Relaxed structures from a DFT study of these cases:
- MoO2Br2 adsorbed on amorphous MoO3 with 4.1 OH per nm² (a model of molybdenum's native oxide)
- the reaction MoO2Br2 → MoO2Br* + Br* on amorphous MoO3 with 4.1 OH per nm² (a model of molybdenum's native oxide)
- the reaction O-H* + MoO2Br2 → O-MoOBr2(OH)* on amorphous MoO3 with 4.1 OH per nm² (a model of molybdenum's native oxide)
- the reaction O-H* + MoO2Br2 → O-MoO2Br* + HBr on amorphous MoO3 with 4.1 OH per nm² (a model of molybdenum's native oxide)

They can include metastable forms and reference structures, such as a clean host or a free molecule. Learned potentials proposed many of the starting structures, and made any amorphous part.

A slab (Br2H6Mo25O77), relaxed in r2SCAN+rVV10 with the first 43 atoms held:
110
Lattice="13 0 0 -6.5 11.2583 0 0 0 30" pbc="T T F"
O -2.15 4.494 6
O -0.95 9.185 7.228
O 8.567 1.091 7.396
Mo -2.117 4.834 7.626
O -1.539 6.527 7.747
O 6.435 5.624 7.984
O 9.152 5.327 8.115
O -0.499 4.086 8.322
O 10.257 3.019 8.43
O 5.812 8.746 8.506
O 2.169 2.164 8.592
O 3.189 4.625 8.637
Mo -1.074 8.255 8.609
O 0.763 7.199 8.722
Mo 8.962 1.84 8.828
O 2.924 8.847 8.979
O 7.749 3.328 9.081
Mo 7.602 5.463 9.164
O -2.623 8.65 9.317
O 4.824 2.537 9.488
Mo 2.947 3.269 9.6
O 0.022 9.267 9.84
O 9.829 0.616 9.915
O -0.38 1.605 9.936
O 7.693 7.056 9.885
Mo 1.635 8.255 9.87
Mo -0.29 3.282 9.985
O -5.095 9.765 10.029
O 7.378 1.193 10.089
Mo 6.277 8.704 10.109
O -2.503 11.09 10.23
Mo 6.331 2.698 10.397
O 1.331 3.843 10.587
O 6.424 4.612 10.554
O -1.199 6.78 10.633
O 5.244 7.024 10.683
O 5.21 9.742 10.908
Mo -3.538 9.984 10.949
O 9.081 5.018 10.977
O -1.529 3.874 11.064
O 2.178 7.141 11.236
O 3.85 4.557 11.278
O 2.118 9.838 11.312
O 3.028 2.056 11.427
Mo 9.031 0.249 11.625
O 9.088 2.441 11.691
Mo 4.906 5.76 11.893
O -2.719 8.575 11.987
O 6.001 2.456 12.059
Mo 9.684 4.032 12.265
Mo -1.516 7.219 12.263
O -4.092 10.902 12.336
O 7.067 8.355 12.439
O 10.318 0.182 12.684
O 0.146 7.754 12.773
O 7.55 0.501 12.871
O -2.12 5.707 12.918
O 0.838 2.001 13.015
Mo 2.76 1.716 13.116
O 6.097 5.065 13.083
O 3.919 6.682 13.077
Mo 1.968 7.159 13.214
O 4.578 0.827 13.484
O 11.105 3.059 13.482
O 8.623 4.37 13.61
O 3.269 3.14 13.844
Mo 6.265 1.175 13.957
O 1.517 5.739 13.994
Mo -0.519 2.246 14.24
Mo 7.101 8.381 14.177
O 2.271 8.396 14.359
O -1.926 7.863 14.481
O 6.615 2.823 14.612
O 7.182 6.656 14.754
O -4.451 9.146 14.778
O 2.279 0.744 14.874
O 12.005 0.699 14.934
Mo 6.8 4.753 14.888
O 5.724 9.238 14.876
H 2.985 9.53 15.14
O 6.413 0.197 15.347
O 0.084 3.243 15.479
O 3.427 10.272 15.655
O 5.381 4.874 15.752
H -1.466 10.723 15.784
H -0.79 4.699 15.86
O -2.335 10.259 15.9
O -1.534 5.308 16.072
Mo -2.415 8.277 16.083
O 8.043 4.593 16.22
O 10.243 2.887 16.425
Mo 5.031 10.553 16.437
Mo -4.214 11.049 16.39
O -3.562 6.751 16.533
O -5.968 10.792 16.669
Mo 9.919 4.546 16.778
H 8.512 6.921 16.815
O -1.058 8.058 17.023
H 10.758 1.592 17.099
Br 3.453 6.872 17.268
O -3.851 9.236 17.349
O 11.085 0.71 17.474
O 6.977 7.446 17.46
O 2.751 0.887 17.559
H -4.668 8.762 17.586
O 5.095 9.306 17.602
O 9.947 4.659 18.449
Mo 5.566 7.129 18.404
O 5.785 5.558 18.924
Br 5.592 8.307 20.491
